Relaxed structures from a DFT study of Zn on Al's site in ScAl7N8 (Cm)

They can include metastable forms and reference structures, such as a clean host or a free molecule. Learned potentials proposed many of the starting structures, and made any amorphous part.

A periodic cell (Al27N32Sc4Zn, charge -3), relaxed in HSE06:
64
Lattice="-5.0116 6.3218 5.4805 5.0116 6.3218 -5.4805 -5.0257 6.3218 -5.484" pbc="T T T"
Al 0.03 11.043 -8.173
N -0.659 9.481 -7.417
Al -2.528 9.473 -7.332
Al -2.48 12.642 -7.263
N -0.556 12.642 -7.287
Al -2.529 15.811 -7.332
Sc -0.007 9.329 -5.482
Al -4.938 9.4 -5.499
N -3.014 9.45 -5.487
N 2.065 9.448 -5.466
N -3.013 15.835 -5.487
Al -4.938 15.883 -5.497
N 2.482 6.32 -5.389
N -3.008 12.642 -5.444
Sc -5.123 12.642 -5.24
N -5.584 10.79 -4.588
Al -2.463 11.054 -4.562
N -0.582 11.111 -4.581
Al -2.464 14.23 -4.563
N -5.584 14.494 -4.585
Al -2.494 7.842 -4.533
Al 2.637 7.923 -4.494
N -5.506 7.983 -4.45
N -5.506 17.301 -4.45
N -0.667 7.862 -4.332
N -5.922 12.64 -2.862
Al -5.023 11.039 -2.779
N -3.083 11.025 -2.76
Al -0.027 11.067 -2.802
Al -5.022 14.241 -2.774
N -3.082 14.259 -2.761
N -3.087 4.743 -2.678
Al 0.012 4.77 -2.654
N 1.937 4.761 -2.696
Al -4.982 7.919 -2.693
N -3.089 7.897 -2.678
Al 0.012 7.872 -2.652
N 1.938 7.879 -2.696
Al -7.523 12.642 -1.977
N -0.655 12.642 -2.046
N -5.671 9.481 -1.936
Al -2.443 3.15 -1.812
N -0.538 3.117 -1.816
Al -2.475 6.32 -1.797
N -0.594 6.32 -1.782
Al -2.444 9.491 -1.812
N -0.54 9.524 -1.814
Al -2.601 12.643 -1.796
N -8.009 12.642 -0.094
Zn -4.946 12.647 -0.085
Al -4.973 6.32 0.022
N -3.017 6.32 0.041
N -2.948 9.514 0.015
Sc -5.02 9.63 -0.001
Sc -0.163 12.641 -0.05
N -5.594 7.851 0.899
Al -7.504 11.121 0.946
Al -2.418 4.707 0.973
Al -2.418 7.933 0.973
Al -2.374 11.038 0.987
N -5.676 11.104 1.143
N -3.165 4.688 2.726
Al -5.038 7.894 2.678
N -3.164 7.952 2.726

A periodic cell (Al27N32Sc4Zn, charge -2, net moment 1 μB), relaxed in HSE06:
64
Lattice="-5.0116 6.3218 5.4805 5.0116 6.3218 -5.4805 -5.0257 6.3218 -5.484" pbc="T T T"
Al 0.015 11.035 -8.219
N -0.636 9.466 -7.441
Al -2.516 9.481 -7.336
Al -2.45 12.632 -7.311
N -0.533 12.647 -7.324
Al -2.522 15.806 -7.312
N -3.002 6.314 -5.476
N 2.194 6.329 -5.473
Sc 4.939 6.351 -5.491
Sc -0.04 9.448 -5.494
N -2.996 9.464 -5.474
N 2.03 9.476 -5.481
Al -4.961 9.589 -5.509
N -2.906 12.663 -5.48
Al -4.987 15.789 -5.456
N -3.043 15.804 -5.463
Zn 0.059 6.304 -5.437
Al -2.465 11.073 -4.562
Al -2.481 7.876 -4.529
Al 2.585 7.934 -4.54
N -5.567 8.053 -4.5
N -0.578 11.145 -4.513
Al -2.463 14.218 -4.542
N -5.594 14.294 -4.536
N -5.561 17.287 -4.503
N -0.633 7.893 -4.433
N -5.679 10.956 -4.44
N 1.979 4.75 -2.754
Al -5.011 14.216 -2.774
N -3.104 4.723 -2.699
Al -5.004 7.949 -2.736
N -3.112 7.928 -2.713
Al 0.013 7.898 -2.728
N 1.94 7.89 -2.722
N -3.089 11.046 -2.74
Al -5.021 11.053 -2.727
Al 0.02 11.069 -2.746
N -3.097 14.226 -2.739
Al 0.042 4.754 -2.6
N -0.612 12.629 -1.975
N -0.685 6.379 -1.946
N -5.654 9.491 -1.898
N -5.588 12.645 -1.923
Al -2.497 12.642 -1.856
Al -2.458 3.139 -1.825
N -0.571 3.075 -1.834
Al -2.537 6.334 -1.839
Al -2.443 9.484 -1.829
N -0.53 9.5 -1.813
Al -7.465 12.64 -1.821
Sc 0.025 6.207 -0.054
Al -5.005 6.324 0.014
N -3.059 6.319 0.019
Sc -5.013 9.524 0.037
N -2.938 9.487 -0.003
Al -2.441 7.907 0.93
Al -2.42 11.05 0.932
Al -2.498 4.72 0.956
N -5.589 7.818 0.963
Al -7.482 11.082 0.969
N -5.633 11.064 1.119
Al -4.989 7.87 2.723
N -3.081 7.889 2.742
N -3.101 4.743 2.769

A periodic cell (Al27N32Sc4Zn, charge +1), relaxed in DD-RSH-CAM:
64
Lattice="-5.0116 6.3218 5.4805 5.0116 6.3218 -5.4805 -5.0257 6.3218 -5.484" pbc="T T T"
Al 0.026 11.044 -8.17
N -0.605 9.468 -7.353
Al -2.503 9.468 -7.333
Al -2.43 12.645 -7.292
N -0.537 12.645 -7.301
N -2.965 9.427 -5.455
N 1.971 9.429 -5.486
Al -4.962 9.464 -5.473
N -2.926 12.645 -5.467
Al -4.962 15.825 -5.473
N -2.965 15.862 -5.455
Sc -0.098 9.283 -5.421
Sc -5.004 12.645 -5.333
Al -2.431 11.056 -4.555
N -0.549 11.067 -4.564
Al -2.431 14.233 -4.555
Al -2.622 7.763 -4.524
Al 2.608 7.929 -4.526
N -5.555 8.015 -4.467
N -5.632 10.903 -4.535
N -5.631 14.386 -4.535
N -5.555 17.274 -4.467
N -0.718 5.467 -4.326
N -0.718 7.179 -4.327
Al -5 11.015 -2.796
N -3.078 11.045 -2.762
Al 0.056 11.058 -2.791
N -3.078 14.244 -2.763
Al -5 14.274 -2.796
N -3.087 4.749 -2.693
N 1.937 4.76 -2.722
Al -4.985 7.923 -2.689
N -3.087 7.897 -2.693
N 1.937 7.885 -2.722
Al 0.038 4.859 -2.613
Al 0.038 7.786 -2.613
N -5.6 12.645 -2.075
N -0.579 12.645 -2.069
N -0.53 3.181 -1.867
Al -7.514 9.499 -1.853
N -5.617 9.499 -1.873
N -0.529 9.464 -1.867
Al -7.497 12.645 -1.88
Al -2.43 12.645 -1.948
Al -2.467 3.156 -1.829
Al -2.51 6.323 -1.775
Al -2.467 9.489 -1.829
N -0.619 6.323 -1.73
Zn -4.671 12.644 -0.35
N -8.142 12.645 -0.088
Sc -0.182 12.645 -0.058
Al -4.985 6.323 0.019
N -3.052 6.323 0.046
N -3.04 9.538 -0.006
N -2.702 12.644 -0.04
Sc -5.11 9.684 0.06
Al -2.495 4.694 0.918
N -5.561 7.901 0.917
Al -2.495 7.951 0.918
Al -2.404 11.039 0.954
Al -7.633 11.204 0.957
N -3.071 4.726 2.727
Al -4.955 7.909 2.69
N -3.071 7.919 2.727

A periodic cell (Al27N32Sc4Zn, charge -1), relaxed in DD-RSH-CAM:
64
Lattice="-5.0116 6.3218 5.4805 5.0116 6.3218 -5.4805 -5.0257 6.3218 -5.484" pbc="T T T"
Al 0.019 11.034 -8.203
N -0.642 9.472 -7.416
Al -2.524 9.479 -7.327
Al -2.451 12.642 -7.31
N -0.538 12.642 -7.305
Al -2.522 15.805 -7.327
Zn 0.047 6.32 -5.468
N 2.189 6.32 -5.47
Al -4.99 9.476 -5.453
N -3.049 9.488 -5.474
Sc -0.017 9.461 -5.476
N 2.059 9.47 -5.478
Sc -5.029 12.642 -5.473
N -2.961 12.642 -5.483
Al -4.989 15.808 -5.453
N -3.048 15.796 -5.474
Al -2.488 7.884 -4.531
Al 2.576 7.913 -4.533
N -5.578 8.004 -4.478
N -5.612 10.962 -4.522
Al -2.467 11.072 -4.542
N -0.588 11.151 -4.509
Al -2.467 14.212 -4.542
N -5.611 14.322 -4.522
N -5.578 17.28 -4.478
N -0.645 7.908 -4.424
Al -5.006 11.047 -2.758
Al -5.007 14.237 -2.758
N -3.093 4.726 -2.701
Al 0.014 4.749 -2.723
N 1.934 4.754 -2.722
Al -4.992 7.927 -2.723
N -3.093 7.915 -2.701
Al 0.015 7.891 -2.724
N 1.935 7.887 -2.722
N -3.084 11.046 -2.732
Al 0.029 11.078 -2.75
N -3.084 14.236 -2.731
N -5.586 12.642 -1.97
N -0.605 12.642 -1.972
N -0.622 6.321 -1.913
N -5.652 9.49 -1.936
Al -2.49 12.641 -1.85
N -0.526 3.141 -1.807
Al -2.438 3.154 -1.821
Al -2.509 6.32 -1.836
Al -2.437 9.487 -1.821
N -0.525 9.5 -1.806
Al -7.462 12.642 -1.835
Al -4.99 6.32 0.025
N -3.035 6.32 0.02
Sc -5.028 9.502 0.005
N -2.953 9.492 0.003
N -8.011 12.642 -0.006
Sc -0.069 12.642 -0.007
Al -2.465 4.717 0.94
Al -2.465 7.923 0.94
Al -2.436 11.049 0.948
N -5.599 7.812 0.97
Al -7.499 11.078 0.95
N -5.656 11.055 1.057
N -3.083 4.743 2.745
Al -4.983 7.885 2.73
N -3.084 7.898 2.745

A periodic cell (Al27N32Sc4Zn, charge -2, net moment 1 μB), relaxed in DD-RSH-CAM:
64
Lattice="-5.0116 6.3218 5.4805 5.0116 6.3218 -5.4805 -5.0257 6.3218 -5.484" pbc="T T T"
Al 0.015 11.033 -8.22
N -0.636 9.466 -7.441
Al -2.516 9.482 -7.337
Al -2.45 12.632 -7.312
N -0.534 12.646 -7.323
Al -2.522 15.806 -7.312
N -2.996 6.315 -5.475
N 2.203 6.328 -5.473
Sc 4.942 6.35 -5.49
N -2.996 9.466 -5.473
Sc -0.039 9.454 -5.493
N 2.031 9.476 -5.48
Al -4.962 9.589 -5.508
N -2.908 12.663 -5.48
Al -4.987 15.789 -5.455
N -3.043 15.802 -5.463
Zn 0.052 6.306 -5.433
Al -2.465 11.075 -4.561
Al -2.479 7.88 -4.527
Al 2.589 7.934 -4.541
N -5.566 8.052 -4.498
N -0.581 11.147 -4.512
Al -2.462 14.216 -4.542
N -5.595 14.292 -4.539
N -5.559 17.285 -4.502
N -0.636 7.907 -4.427
N -5.678 10.957 -4.441
N 1.98 4.75 -2.756
Al -5.013 14.217 -2.777
N -3.105 4.723 -2.698
N -3.113 7.928 -2.711
Al 0.01 7.901 -2.727
N 1.939 7.891 -2.722
Al -5.004 7.951 -2.737
N -3.09 11.047 -2.74
Al -5.024 11.052 -2.73
Al 0.02 11.071 -2.747
N -3.099 14.225 -2.74
Al 0.04 4.753 -2.599
N -0.61 12.628 -1.974
N -0.685 6.381 -1.946
N -5.654 9.491 -1.899
N -5.592 12.645 -1.935
Al -2.493 12.642 -1.857
Al -2.457 3.137 -1.825
N -0.573 3.071 -1.833
Al -2.536 6.335 -1.839
Al -2.442 9.485 -1.828
N -0.531 9.503 -1.812
Al -7.465 12.641 -1.824
Sc 0.026 6.208 -0.056
Al -5.005 6.323 0.016
N -3.059 6.319 0.019
Sc -5.014 9.518 0.038
N -2.938 9.487 -0.003
Al -2.44 7.908 0.93
Al -2.415 11.049 0.931
Al -2.495 4.719 0.956
N -5.59 7.814 0.965
Al -7.48 11.079 0.971
N -5.636 11.052 1.123
Al -4.99 7.867 2.722
N -3.083 7.89 2.741
N -3.102 4.742 2.768

A periodic cell (Al27N32Sc4Zn, charge -3), relaxed in DD-RSH-CAM:
64
Lattice="-5.0116 6.3218 5.4805 5.0116 6.3218 -5.4805 -5.0257 6.3218 -5.484" pbc="T T T"
Al 0.033 11.041 -8.177
N -0.66 9.481 -7.423
Al -2.528 9.471 -7.332
Al -2.476 12.642 -7.271
N -0.553 12.642 -7.288
Al -2.528 15.813 -7.332
Sc -0.01 9.336 -5.486
Al -4.941 9.404 -5.497
N 2.063 9.447 -5.464
N -3.019 9.456 -5.489
N -3.007 12.642 -5.454
N -3.018 15.828 -5.489
Al -4.941 15.879 -5.494
N 2.492 6.32 -5.394
Sc -5.12 12.642 -5.243
N -5.587 10.792 -4.592
Al -2.466 11.059 -4.564
N -0.586 11.114 -4.577
Al -2.466 14.225 -4.563
N -5.587 14.491 -4.589
Al -2.493 7.852 -4.532
Al 2.643 7.922 -4.498
N -5.504 7.987 -4.45
N -5.504 17.297 -4.45
N -0.673 7.881 -4.318
N -5.926 12.64 -2.854
Al -5.025 11.042 -2.789
N -3.082 11.023 -2.762
Al -0.024 11.069 -2.8
Al -5.024 14.239 -2.783
N -3.081 14.261 -2.763
N -3.087 4.743 -2.676
Al 0.014 4.765 -2.65
N 1.941 4.758 -2.699
Al -4.979 7.921 -2.697
N -3.088 7.898 -2.675
N 1.941 7.882 -2.699
Al 0.014 7.876 -2.648
Al -7.528 12.642 -1.979
N -0.652 12.642 -2.046
N -5.67 9.483 -1.942
Al -2.442 3.148 -1.81
N -0.54 3.113 -1.813
Al -2.478 6.32 -1.795
N -0.597 6.32 -1.788
Al -2.442 9.493 -1.81
N -0.539 9.528 -1.811
Al -2.597 12.643 -1.801
N -8.002 12.642 -0.083
Zn -4.95 12.647 -0.057
Al -4.976 6.32 0.024
N -3.019 6.32 0.041
N -2.949 9.515 0.017
Sc -5.022 9.624 -0.004
Sc -0.163 12.642 -0.049
N -5.598 7.847 0.903
Al -7.503 11.111 0.947
Al -2.419 4.706 0.971
Al -2.418 7.934 0.971
Al -2.368 11.04 0.982
N -5.682 11.085 1.158
N -3.164 4.687 2.723
Al -5.036 7.892 2.68
N -3.163 7.952 2.723

A periodic cell (Al27N32Sc4Zn, net moment 1 μB), relaxed in DD-RSH-CAM:
64
Lattice="-5.0116 6.3218 5.4805 5.0116 6.3218 -5.4805 -5.0257 6.3218 -5.484" pbc="T T T"
Al 0.018 11.038 -8.192
N -0.63 9.47 -7.4
Al -2.518 9.473 -7.329
Al -2.444 12.641 -7.3
N -0.539 12.641 -7.301
N 2.21 6.319 -5.478
Sc -0.03 9.419 -5.474
Al -4.986 9.471 -5.458
N -3.03 9.473 -5.469
N 2.034 9.459 -5.481
N -2.953 12.641 -5.475
Al -4.986 15.811 -5.458
N -3.03 15.809 -5.468
Sc -5.024 12.641 -5.436
Al -2.555 7.855 -4.526
Al 2.588 7.916 -4.53
N -5.57 8.005 -4.474
N -5.617 10.945 -4.524
Al -2.459 11.068 -4.545
N -0.575 11.123 -4.526
Al -2.459 14.215 -4.545
N -5.617 14.337 -4.524
N -5.57 17.278 -4.474
N -0.669 7.777 -4.399
Al -5 11.039 -2.769
Al 0.037 11.072 -2.759
Al -5 14.243 -2.769
N -3.096 4.73 -2.699
Al 0.034 4.772 -2.672
N 1.939 4.754 -2.72
Al -4.993 7.923 -2.711
N -3.096 7.909 -2.699
Al 0.034 7.866 -2.671
N 1.939 7.885 -2.72
N -3.08 11.046 -2.74
N -3.08 14.236 -2.74
N -5.59 12.641 -1.992
N -0.6 12.641 -2
N -0.623 6.319 -1.873
N -5.642 9.491 -1.919
Al -2.477 12.641 -1.871
Al -2.448 3.151 -1.825
N -0.528 3.151 -1.823
Al -2.514 6.319 -1.821
Al -7.529 9.488 -1.847
Al -2.448 9.487 -1.825
N -0.528 9.488 -1.823
Al -7.472 12.641 -1.846
Zn -4.884 12.641 -0.095
Al -4.985 6.319 0.024
N -3.035 6.319 0.026
Sc -5.042 9.542 0.007
N -2.978 9.501 -0.001
N -8.045 12.641 -0.023
Sc -0.103 12.641 -0.026
Al -2.473 4.71 0.936
Al -2.473 7.928 0.936
N -5.587 7.837 0.955
Al -2.424 11.043 0.95
Al -7.566 11.105 0.955
N -5.68 11.183 1.081
N -3.08 4.738 2.742
Al -4.975 7.888 2.721
N -3.08 7.9 2.742
